Relaxed structures from a DFT study of interstitial H in amorphous In-Ga-Zn oxide (In:Ga:Zn = 2:3:1)

They can include metastable forms and reference structures, such as a clean host or a free molecule. Learned potentials proposed many of the starting structures, and made any amorphous part.

A periodic cell (Ga36HIn24O102Zn12, charge -1), relaxed in HSE06:
175
Lattice="12.983 0 0 0 12.983 0 0 0 12.983" pbc="T T T"
O 10.233 5.647 0.024
O 2.896 11.573 0.035
Ga 8.818 4.435 0.087
O 4.616 4.797 0.08
In 2.093 9.599 0.195
Ga 4.81 12.037 0.227
Ga 9.864 9.04 0.537
O 5.359 10.012 0.558
In 7.681 1.019 0.729
H 3.876 4.667 0.686
Ga 5.949 6.054 0.764
O 0.272 12.642 0.834
O 6.497 12.362 0.947
Ga 11.821 5.362 0.965
Zn 7.234 10.586 1.041
O 12.536 7.105 1.139
Zn 2.235 3.269 1.182
Ga 5.478 3.142 1.284
O 4.182 0.395 1.425
O 8.761 3.1 1.398
O 11.678 2.239 1.461
O 11.195 9.8 1.605
In 2.175 12.803 1.583
O 9.046 8.148 1.913
Ga 4.893 8.757 1.937
O 3.076 8.861 1.895
O 0.711 9.94 1.929
Zn 12.191 11.452 1.905
O 9.284 0.277 2
In 2.034 6.809 1.98
O 6.118 7.402 1.966
O 6.285 4.647 2.142
Ga 10.088 1.981 2.165
O 1.458 4.822 2.248
O 1.686 1.696 2.313
O 3.967 3.321 2.286
Ga 12.299 8.497 2.375
O 6.539 1.889 2.538
Ga 12.849 1.6 2.675
O 11.534 5.073 2.766
Ga 5.244 0.654 2.893
O 7.788 10.657 2.94
O 3.634 6.529 3.263
Ga 9.081 11.988 3.332
O 12.256 12.969 3.336
In 7.782 3.571 3.401
O 0.793 7.796 3.426
Ga 9.347 9.107 3.429
O 2.489 11.729 3.413
Ga 0.172 4.533 3.504
Zn 7.219 6.915 3.496
Ga 1.687 10.001 3.499
In 4.671 4.78 3.663
O 8.508 5.478 3.721
O 5.26 9.206 3.714
O 9.61 2.466 3.871
O 11.062 8.15 3.917
O 5.347 12.067 3.888
O 10.176 10.679 3.983
O 0.172 2.831 4.074
In 10.358 6.176 4.099
Ga 6.365 10.575 4.116
Zn 2.299 2.296 4.156
O 4.103 1.176 4.359
O 8.184 8.241 4.629
O 0.285 10.637 4.727
Ga 3.64 12.353 4.714
O 8.433 12.931 4.773
O 6.261 3.758 4.894
In 4.137 7.798 4.903
O 2.503 9.156 4.936
O 5.733 6.314 4.955
O 3.45 3.751 5.132
O 0.431 5.514 5.076
Ga 1.027 7.317 5.191
Ga 9.647 1.274 5.27
Zn 11.544 9.823 5.253
In 12.968 12.713 5.285
O 1.579 1.045 5.572
O 10.87 5.232 5.837
O 6.874 10.62 5.876
O 11.063 0.363 5.997
In 5.12 2.286 5.968
O 2.579 6.746 6.059
O 0.04 8.417 6.321
Ga 7.466 12.303 6.293
O 8.914 2.477 6.43
Ga 2.815 4.952 6.38
Ga 6.266 5.138 6.404
In 7.093 8.369 6.37
O 3.448 11.661 6.381
O 6.435 0.802 6.603
Ga 12.681 4.704 6.613
In 1.558 10.113 6.575
O 5.024 8.489 6.741
Ga 10.042 3.878 6.77
O 10.632 10.551 6.887
Ga 1.772 2.035 7.132
O 11.732 3.19 7.124
O 1.491 3.9 7.128
O 7.301 6.452 7.225
O 0.466 11.731 7.163
O 3.616 1.649 7.379
O 4.331 5.385 7.425
O 6.162 3.499 7.484
Ga 10.536 12.316 7.487
O 8.703 12.675 7.615
Zn 4.573 10.202 7.773
O 12.914 6.014 7.941
Ga 12.291 7.738 7.904
O 10.462 7.804 7.875
Ga 3.762 12.854 7.854
In 7.763 1.718 8.059
O 9.254 4.651 8.145
O 8.06 9.108 8.079
O 2.758 9.307 8.096
Zn 9.052 6.514 8.211
Ga 9.869 9.515 8.173
In 4.049 7.403 8.371
O 5.264 11.937 8.404
O 0.765 1.397 8.484
Ga 0.634 12.534 8.823
O 11.575 12.939 8.848
In 11.754 2.066 8.892
In 4.964 4.181 9.11
O 12.793 9.025 9.109
O 2.569 12.341 9.117
O 9.534 2.079 9.291
O 5.29 9.136 9.363
Ga 7.125 9.464 9.589
O 2.346 7.033 9.726
O 6.681 1.181 9.764
In 0.605 5.357 9.804
O 10.073 10.316 9.772
Zn 8.779 4.135 9.871
O 4.954 6.198 9.926
In 1.724 9.021 9.924
O 12.382 3.692 10.028
Ga 6.079 12.459 9.984
O 6.804 4.231 10.207
O 9.028 6.269 10.289
O 7.357 11.162 10.274
O 4.175 2.832 10.48
O 0.551 11.629 10.473
In 11.867 9.988 10.84
O 2.191 4.608 10.882
In 6.92 6.295 10.851
O 12.212 6.53 10.853
Zn 2.965 11.722 10.9
Zn 6.042 2.514 11.046
Ga 9.633 1.737 11.109
O 7.15 8.373 11.061
O 3.214 9.662 11.274
In 9.182 11.48 11.34
O 11.441 1.596 11.393
Ga 10.442 6.677 11.397
O 4.871 12.207 11.36
In 3.396 6.194 11.501
O 1.086 1.784 11.634
O 9.172 3.419 11.621
In 5.195 9.068 11.586
Ga 2.688 2.943 11.702
Ga 12.658 3.014 11.736
O 0.587 9.184 11.788
O 8.672 0.454 11.935
In 12.722 12.976 11.883
O 10.645 8.413 11.982
O 11.158 11.569 11.99
Zn 0.204 7.332 12.296
O 5.009 7.207 12.46
O 7.421 5.583 12.766
O 6.307 2.339 12.891
O 12.864 4.344 12.912
O 2.103 7.152 12.898
O 8.685 10.292 12.926

A periodic cell (Ga36HIn24O102Zn12, charge -1), relaxed in r2SCAN:
175
Lattice="12.983 0 0 0 12.983 0 0 0 12.983" pbc="T T T"
O 2.856 2.675 0.039
O 4.425 4.695 0.047
Ga 4.926 0.094 0.084
Ga 8.854 4.37 0.113
O 10.261 5.589 0.061
O 8.663 10.411 0.078
Zn 1.773 4.392 0.288
In 1.981 10.311 0.319
O 0.598 12.02 0.478
Ga 9.821 9.099 0.587
O 5.528 9.757 0.62
Ga 5.81 5.688 0.79
In 7.681 1.079 0.857
In 2.088 0.794 1.036
Ga 4.553 3.034 0.991
Ga 11.841 5.385 1.003
Zn 7.102 10.713 1.042
O 12.516 7.12 1.136
O 6.312 12.491 1.151
O 11.758 2.138 1.314
O 8.795 2.967 1.347
O 3.089 8.77 1.479
O 4.23 1.111 1.626
O 11.24 9.78 1.602
O 9.387 0.182 1.945
O 8.97 8.139 1.907
Ga 4.892 8.582 1.866
Zn 12.286 11.435 1.871
In 2.05 6.985 1.991
Ga 10.213 1.866 2.143
O 5.952 4.179 2.085
O 5.854 7.005 2.075
O 0.751 9.902 2.135
O 1.424 4.955 2.17
Ga 0.111 1.5 2.412
H 2.649 4.057 2.43
Ga 12.287 8.476 2.445
O 3.431 3.454 2.632
O 11.568 4.991 2.788
O 6.931 1.56 2.865
O 7.72 10.685 2.944
Ga 5.4 0.617 2.984
O 12.296 12.968 3.184
In 7.721 3.445 3.319
Ga 9.07 11.965 3.309
Zn 7.214 6.885 3.437
Ga 9.282 9.08 3.431
Ga 0.239 4.521 3.496
O 8.468 5.389 3.489
O 3.436 6.525 3.491
O 0.677 7.628 3.477
O 5.239 9.115 3.649
In 4.726 4.872 3.715
Ga 1.576 10.256 3.719
O 9.775 2.46 3.815
O 0.543 2.748 3.756
O 2.205 11.983 3.766
O 5.149 11.977 3.836
O 10.994 8.111 3.92
O 10.116 10.627 3.993
In 10.287 6.123 4.05
Ga 6.263 10.562 4.073
Zn 2.496 2.407 4.226
O 4.212 1.238 4.438
O 8.187 8.132 4.619
Ga 3.587 12.466 4.835
O 8.545 12.91 4.795
O 6.319 3.831 4.921
O 0.12 10.621 4.854
O 5.764 6.391 4.997
In 4.113 7.851 4.976
O 2.4 9.159 4.981
O 0.581 5.391 5.118
Ga 9.777 1.266 5.204
Ga 1.061 7.287 5.226
In 0.143 12.755 5.157
O 3.569 3.812 5.277
Zn 11.419 9.773 5.262
O 1.662 1.167 5.617
O 10.912 5.268 5.812
O 6.872 10.615 5.817
O 11.192 0.348 5.95
In 5.217 2.322 6.008
O 2.566 6.813 6.263
Ga 7.543 12.277 6.273
O 9.021 2.485 6.358
Ga 6.312 5.174 6.409
O 0.004 8.341 6.366
In 7.08 8.37 6.353
Ga 2.865 5.002 6.468
O 3.54 11.706 6.497
O 6.508 0.784 6.594
Ga 10.093 3.913 6.745
Ga 12.757 4.705 6.662
In 1.428 10.029 6.705
O 5.012 8.543 6.795
O 10.658 10.516 6.926
O 11.792 3.187 7.079
O 0.59 11.825 7.14
Ga 1.858 2.083 7.207
O 7.353 6.466 7.249
O 1.561 3.949 7.277
O 3.706 1.712 7.448
O 4.445 5.407 7.426
Ga 10.627 12.309 7.44
O 6.328 3.506 7.498
O 8.785 12.659 7.604
Zn 4.552 10.258 7.777
Ga 3.851 12.914 7.927
In 7.878 1.757 7.978
O 12.869 5.979 8.02
Ga 12.264 7.712 7.97
O 10.432 7.801 7.966
O 8.004 9.159 8.073
O 9.317 4.629 8.173
O 2.743 9.35 8.194
Ga 9.818 9.525 8.208
Zn 9.041 6.497 8.278
In 4.016 7.426 8.427
O 5.341 11.954 8.444
O 0.84 1.454 8.573
Ga 0.707 12.551 8.82
O 11.644 12.937 8.831
In 11.769 2.061 8.854
In 5.097 4.16 9.071
O 12.854 8.945 9.183
O 2.643 12.494 9.234
O 9.607 2.058 9.283
O 5.204 9.152 9.449
Ga 7.058 9.457 9.602
O 6.858 1.286 9.721
O 10.08 10.291 9.807
Zn 8.794 4.14 9.902
In 0.557 5.351 9.886
O 4.986 6.14 9.896
O 2.368 7.071 9.893
Ga 6.272 12.56 9.911
O 12.312 3.658 10.1
In 1.787 9.156 10.085
O 4.217 2.681 10.276
O 6.823 4.2 10.332
O 7.387 11.153 10.266
O 0.521 11.456 10.339
O 9.012 6.22 10.365
O 2.126 4.43 10.89
In 11.85 9.841 10.881
Zn 3.277 11.91 10.93
In 6.89 6.316 11.013
O 12.218 6.55 10.96
Ga 9.57 1.664 11.092
Zn 6.113 2.482 11.078
O 7.173 8.398 11.079
Ga 2.607 2.641 11.152
O 5.085 12.592 11.294
O 11.381 1.444 11.438
In 9.161 11.447 11.375
O 1.014 1.659 11.543
In 3.515 6.027 11.501
Ga 10.43 6.67 11.462
O 3.233 9.959 11.46
O 9.213 3.373 11.623
In 5.168 9.053 11.692
Ga 12.517 2.874 11.767
In 12.678 12.785 11.756
O 8.564 0.441 11.973
O 10.557 8.415 12.02
O 0.667 9.197 11.952
O 11.129 11.453 12.03
O 5.127 7.083 12.394
Zn 0.34 7.351 12.351
O 5.878 1.972 12.894
O 12.834 4.261 12.903
O 7.424 5.477 12.9
O 1.993 6.41 12.909
O 3.162 12.288 12.962

A periodic cell (Ga36HIn24O102Zn12, charge -1), relaxed in HSE06:
175
Lattice="12.983 0 0 0 12.983 0 0 0 12.983" pbc="T T T"
O 2.858 2.704 0.029
O 4.432 4.707 0.046
Ga 4.927 0.116 0.082
Ga 8.851 4.365 0.111
O 10.255 5.586 0.065
O 8.679 10.428 0.079
Zn 1.764 4.403 0.306
In 1.989 10.305 0.309
O 0.615 11.999 0.449
Ga 9.842 9.123 0.585
O 5.531 9.745 0.612
Ga 5.809 5.699 0.796
In 7.675 1.077 0.854
In 2.089 0.817 0.996
Ga 4.555 3.051 0.989
Ga 11.838 5.382 0.994
Zn 7.098 10.712 1.028
O 12.512 7.111 1.133
O 6.311 12.5 1.131
O 11.74 2.13 1.34
O 8.783 2.968 1.348
O 3.094 8.759 1.442
O 4.229 1.136 1.621
O 11.266 9.775 1.606
O 8.974 8.16 1.881
Ga 4.89 8.58 1.865
Zn 12.326 11.426 1.867
O 9.368 0.188 1.958
In 2.06 6.991 1.989
O 5.939 4.195 2.095
O 5.878 7.023 2.063
O 0.78 9.903 2.138
Ga 10.191 1.869 2.153
O 1.426 4.972 2.182
Ga 0.111 1.482 2.399
H 2.649 4.064 2.437
Ga 12.284 8.46 2.446
O 3.428 3.468 2.634
O 11.568 4.981 2.777
O 6.918 1.569 2.852
O 7.684 10.699 2.937
Ga 5.388 0.632 2.98
O 12.332 12.949 3.183
In 7.702 3.449 3.312
Ga 9.037 11.956 3.303
O 3.472 6.546 3.448
Ga 9.264 9.051 3.425
Ga 0.234 4.503 3.481
O 8.47 5.383 3.506
Zn 7.193 6.865 3.466
O 0.687 7.641 3.47
O 5.206 9.122 3.649
O 0.561 2.74 3.724
In 4.713 4.87 3.721
Ga 1.564 10.253 3.737
O 9.749 2.456 3.823
O 2.173 11.985 3.837
O 5.13 11.985 3.813
O 10.973 8.076 3.908
O 10.076 10.606 3.972
In 10.297 6.083 4.052
Ga 6.237 10.564 4.067
Zn 2.504 2.41 4.236
O 4.223 1.242 4.45
O 8.136 8.16 4.614
Ga 3.595 12.471 4.842
O 8.546 12.904 4.794
O 6.322 3.827 4.918
O 0.095 10.598 4.859
O 5.734 6.373 4.997
In 4.095 7.849 4.976
O 2.405 9.178 4.992
O 0.518 5.384 5.104
In 0.171 12.738 5.15
Ga 9.775 1.259 5.204
Ga 1.031 7.255 5.214
Zn 11.378 9.799 5.241
O 3.584 3.824 5.288
O 1.646 1.185 5.619
O 10.887 5.256 5.825
O 6.848 10.633 5.809
O 11.197 0.326 5.92
In 5.227 2.33 6.016
O 2.552 6.788 6.193
Ga 7.534 12.285 6.264
O 9.044 2.462 6.388
Ga 6.31 5.181 6.402
O 0.012 8.303 6.382
In 7.072 8.39 6.363
Ga 2.882 5.005 6.488
O 3.593 11.736 6.502
O 6.523 0.804 6.602
Ga 12.758 4.697 6.669
In 1.398 9.985 6.706
Ga 10.09 3.906 6.769
O 5.01 8.533 6.794
O 10.646 10.506 6.929
O 11.788 3.194 7.102
O 0.628 11.809 7.121
Ga 1.864 2.085 7.205
O 7.362 6.477 7.215
O 1.56 3.949 7.251
O 3.709 1.718 7.441
Ga 10.628 12.304 7.415
O 6.307 3.538 7.488
O 4.425 5.445 7.462
O 8.789 12.652 7.585
Zn 4.533 10.274 7.754
Ga 3.867 12.929 7.935
In 7.905 1.723 7.99
O 12.867 5.956 8.047
Ga 12.266 7.693 7.985
O 10.438 7.797 7.986
O 8 9.16 8.08
O 9.312 4.624 8.19
O 2.734 9.367 8.185
Ga 9.817 9.517 8.216
Zn 9.035 6.491 8.277
In 4.069 7.454 8.473
O 5.346 11.962 8.461
O 0.839 1.45 8.559
In 11.771 2.037 8.843
Ga 0.726 12.547 8.796
O 11.654 12.931 8.791
In 5.12 4.189 9.078
O 12.867 8.917 9.197
O 2.652 12.512 9.232
O 9.624 2.035 9.297
O 5.206 9.169 9.45
Ga 7.056 9.47 9.61
O 6.868 1.285 9.714
O 10.082 10.278 9.812
Zn 8.792 4.14 9.921
In 0.481 5.289 9.913
O 5.025 6.142 9.917
O 2.464 7.138 9.92
Ga 6.281 12.562 9.919
O 12.285 3.601 10.126
In 1.807 9.167 10.081
O 4.211 2.727 10.267
O 6.831 4.198 10.341
O 7.402 11.161 10.27
O 0.517 11.459 10.311
O 9.007 6.227 10.379
O 2.112 4.459 10.855
In 11.858 9.83 10.868
Zn 3.296 11.926 10.927
In 6.895 6.318 11.032
O 12.209 6.528 10.981
Ga 9.592 1.66 11.107
Zn 6.097 2.477 11.068
Ga 2.607 2.677 11.148
O 7.15 8.397 11.074
O 5.091 12.632 11.291
In 9.173 11.447 11.378
O 11.393 1.404 11.479
O 1.035 1.66 11.545
In 3.515 6.037 11.503
Ga 10.419 6.676 11.478
O 3.24 9.978 11.46
O 9.24 3.368 11.633
In 5.155 9.041 11.697
In 12.691 12.754 11.742
Ga 12.52 2.833 11.797
O 0.68 9.199 11.936
O 8.581 0.44 11.98
O 10.57 8.419 12.023
O 11.141 11.434 12.005
O 5.118 7.087 12.397
Zn 0.347 7.359 12.352
O 5.881 1.984 12.895
O 12.828 4.242 12.908
O 7.418 5.466 12.901
O 1.993 6.403 12.912
O 3.171 12.313 12.96

A periodic cell (Ga36In24O102Zn12), relaxed in r2SCAN:
174
Lattice="12.983 0 0 0 12.983 0 0 0 12.983" pbc="T T T"
O 6.055 2.331 0.004
O 3.089 2.728 0.046
O 0.052 4.082 0.018
O 10.301 5.433 0.015
Ga 8.762 4.364 0.119
O 8.817 10.24 0.111
O 4.357 4.938 0.225
In 2.02 10.01 0.251
Ga 4.842 12.043 0.271
Zn 1.963 4.391 0.463
In 2.405 0.84 0.592
Ga 10.027 8.98 0.596
O 5.317 10.056 0.578
O 6.59 12.292 0.726
In 7.541 1.08 0.839
Ga 5.85 5.969 0.827
O 0.464 0.343 0.857
Ga 4.795 3.276 0.958
Ga 11.822 5.075 0.993
Zn 7.242 10.532 1.031
O 12.487 6.833 1.184
O 11.458 2.333 1.364
O 8.634 3.032 1.405
O 4.146 0.279 1.545
O 3.099 8.694 1.475
O 11.538 9.537 1.583
O 6.152 7.405 1.943
O 9.226 8.01 1.928
Ga 4.875 8.709 1.891
O 9.252 0.216 1.998
In 2.099 6.922 1.994
O 0.989 10.486 1.968
O 6.036 4.55 2.145
Ga 12.694 1.331 2.23
Ga 9.964 1.929 2.216
O 1.702 4.909 2.321
Ga 12.097 8.071 2.515
O 4.083 2.795 2.626
Zn 12.072 11.138 2.586
O 6.741 1.586 2.819
O 11.652 4.822 2.831
Ga 5.02 1.042 3.003
O 7.708 10.585 2.962
O 0.795 2.518 3.165
In 7.576 3.463 3.336
O 3.677 6.602 3.301
Ga 9.009 11.934 3.298
O 12.062 12.98 3.299
Ga 0.377 4.319 3.401
O 0.736 7.781 3.416
Ga 9.242 9.007 3.445
Zn 7.123 6.821 3.526
O 8.415 5.359 3.619
In 4.561 4.732 3.669
O 5.116 9.266 3.653
Ga 1.589 10.373 3.657
O 10.194 10.582 3.78
O 5.208 12.13 3.828
O 9.604 2.482 3.916
O 10.972 7.935 4.046
In 10.29 5.919 4.067
Ga 6.223 10.652 4.077
O 2.078 12.125 4.111
Zn 2.429 2.288 4.249
O 12.913 10.649 4.535
O 8.123 8.157 4.626
O 4.057 1.191 4.666
O 8.518 12.818 4.832
O 6.179 3.793 4.939
In 4.098 7.865 4.928
O 2.453 9.307 4.908
Ga 3.701 12.334 4.879
O 0.512 5.282 5.041
O 5.737 6.383 4.988
Ga 9.696 1.224 5.245
O 3.38 3.827 5.2
Ga 0.931 7.216 5.159
In 0.127 12.78 5.192
Zn 11.463 9.669 5.32
O 1.27 1.497 5.665
O 6.793 10.618 5.844
O 10.879 5.192 5.878
O 11.138 0.337 5.975
In 5.184 2.301 6.11
O 2.503 6.807 6.057
O 0.01 8.395 6.297
Ga 7.489 12.255 6.317
Ga 6.278 5.181 6.381
In 7.071 8.383 6.377
O 8.981 2.392 6.479
Ga 2.794 5.021 6.452
O 3.586 11.608 6.558
O 6.483 0.771 6.686
Ga 12.688 4.687 6.652
In 1.63 10.057 6.68
Ga 10.065 3.818 6.807
O 4.998 8.534 6.759
O 10.618 10.481 6.892
O 11.787 3.141 7.114
O 0.555 11.725 7.091
Ga 1.766 2.133 7.288
O 7.323 6.465 7.265
O 1.534 4.02 7.393
O 4.365 5.442 7.417
Ga 10.587 12.273 7.422
O 3.604 1.67 7.468
O 6.279 3.539 7.507
O 8.748 12.585 7.65
Zn 4.641 10.259 7.794
O 12.886 6.033 7.929
Ga 12.264 7.749 7.914
O 10.437 7.807 7.956
Ga 3.823 12.888 7.96
In 7.883 1.628 8.111
O 8.034 9.187 8.078
O 9.322 4.616 8.202
Zn 9.054 6.48 8.243
O 2.793 9.254 8.203
Ga 9.844 9.53 8.248
In 4.098 7.434 8.415
O 5.321 11.989 8.544
O 0.819 1.376 8.638
Ga 0.624 12.474 8.82
O 11.63 12.851 8.811
In 11.773 2 8.878
In 5.114 4.242 9.082
O 12.836 8.978 9.149
O 2.551 12.308 9.126
O 9.646 2.018 9.343
O 5.31 9.167 9.395
Ga 7.152 9.505 9.629
In 0.7 5.346 9.746
O 2.354 6.947 9.799
O 6.862 1.213 9.876
Zn 8.799 4.134 9.919
O 5.009 6.208 9.927
O 10.082 10.292 9.869
O 12.481 3.647 10.02
In 1.753 8.962 10.033
Ga 6.186 12.515 10.088
O 4.351 2.682 10.242
O 6.842 4.267 10.31
O 9.053 6.225 10.352
O 7.41 11.171 10.38
O 0.488 11.533 10.484
Zn 3.112 11.721 10.815
O 2.24 4.455 10.876
O 12.283 6.402 10.919
In 11.878 9.865 10.897
In 6.948 6.359 10.985
Zn 6.205 2.548 11.125
Ga 2.782 2.72 11.129
O 7.214 8.439 11.113
Ga 9.684 1.687 11.172
O 11.543 1.512 11.383
Ga 10.508 6.563 11.43
O 3.219 9.715 11.351
O 4.92 12.29 11.394
O 1.281 1.658 11.525
In 3.511 6.11 11.534
In 9.202 11.461 11.49
O 9.11 3.342 11.642
In 5.21 9.107 11.616
Ga 12.785 2.89 11.652
O 0.643 9.081 11.917
In 12.678 12.819 11.938
O 10.717 8.304 12.014
O 8.743 0.449 12.066
O 11.209 11.414 12.173
Zn 0.23 7.241 12.392
O 5.117 7.206 12.406
O 2.813 11.911 12.78
O 7.411 5.561 12.877
O 1.957 6.425 12.911
